Relaxed crystal structures

Ti4C3 (Pm-3m), relaxed in r2SCAN:
{"group": "Pm-3m", "cell": {"a": 4.304}, "sites": [["Ti", "1b", 0.5, 0.5, 0.5], ["Ti", "3d", 0.5, 0, 0], ["C", "3c", 0, 0.5, 0.5]]}

Ti6C5 (P3112), relaxed in r2SCAN:
{"group": "P3_112", "cell": {"a": 5.309, "c": 15.014}, "sites": [["Ti", "6c", 0.1119, 0.2394, 0.4214], ["Ti", "6c", 0.4634, 0.8881, 0.418], ["Ti", "6c", 0.7608, 0.5369, 0.4182], ["C", "3a", 0.4452, 0.5548, "1/3"], ["C", "3a", 0.7785, 0.2215, "1/3"], ["C", "3b", 0.1106, 0.8894, "5/6"], ["C", "3b", 0.444, 0.556, "5/6"], ["C", "3b", 0.7774, 0.2226, "5/6"]]}

Ti8C7 (P4332), relaxed in r2SCAN:
{"group": "P4_332", "cell": {"a": 8.671}, "sites": [["Ti", "8c", 0.3775, 0.3775, 0.3775], ["Ti", "24e", 0.1376, 0.3737, 0.1211], ["C", "4a", 0.125, 0.125, 0.125], ["C", "12d", 0.125, 0.6272, 0.6228], ["C", "12d", 0.125, 0.374, 0.876]]}

Ti8C7 (P-1), relaxed in r2SCAN:
{"group": "P-1", "cell": {"a": 5.3, "b": 5.305, "c": 6.143, "alpha": 107.01, "beta": 90.05, "gamma": 80.62}, "sites": [["Ti", "2i", 0.3968, 0.7441, 0.9345], ["Ti", "2i", 0.1282, 0.2662, 0.8054], ["Ti", "2i", 0.1308, 0.2559, 0.3257], ["Ti", "2i", 0.3686, 0.7563, 0.44], ["C", "2i", 0.5011, -0.0009, 0.753], ["C", "2i", 0.249, 0.4954, 0.1232], ["C", "2i", 0.2462, 0.5002, 0.6265], ["C", "1b", 0, 0, 0.5]]}

Ti8C7 (P-3m1), relaxed in r2SCAN:
{"group": "P-3m1", "cell": {"a": 3.07, "c": 19.824}, "sites": [["Ti", "2d", "1/3", "2/3", 0.0624], ["Ti", "2c", 0, 0, 0.187], ["Ti", "2d", "2/3", "1/3", 0.3109], ["Ti", "2d", "1/3", "2/3", 0.4343], ["C", "1a", 0, 0, 0], ["C", "2d", "2/3", "1/3", 0.1256], ["C", "2d", "1/3", "2/3", 0.2516], ["C", "2c", 0, 0, 0.3795]]}
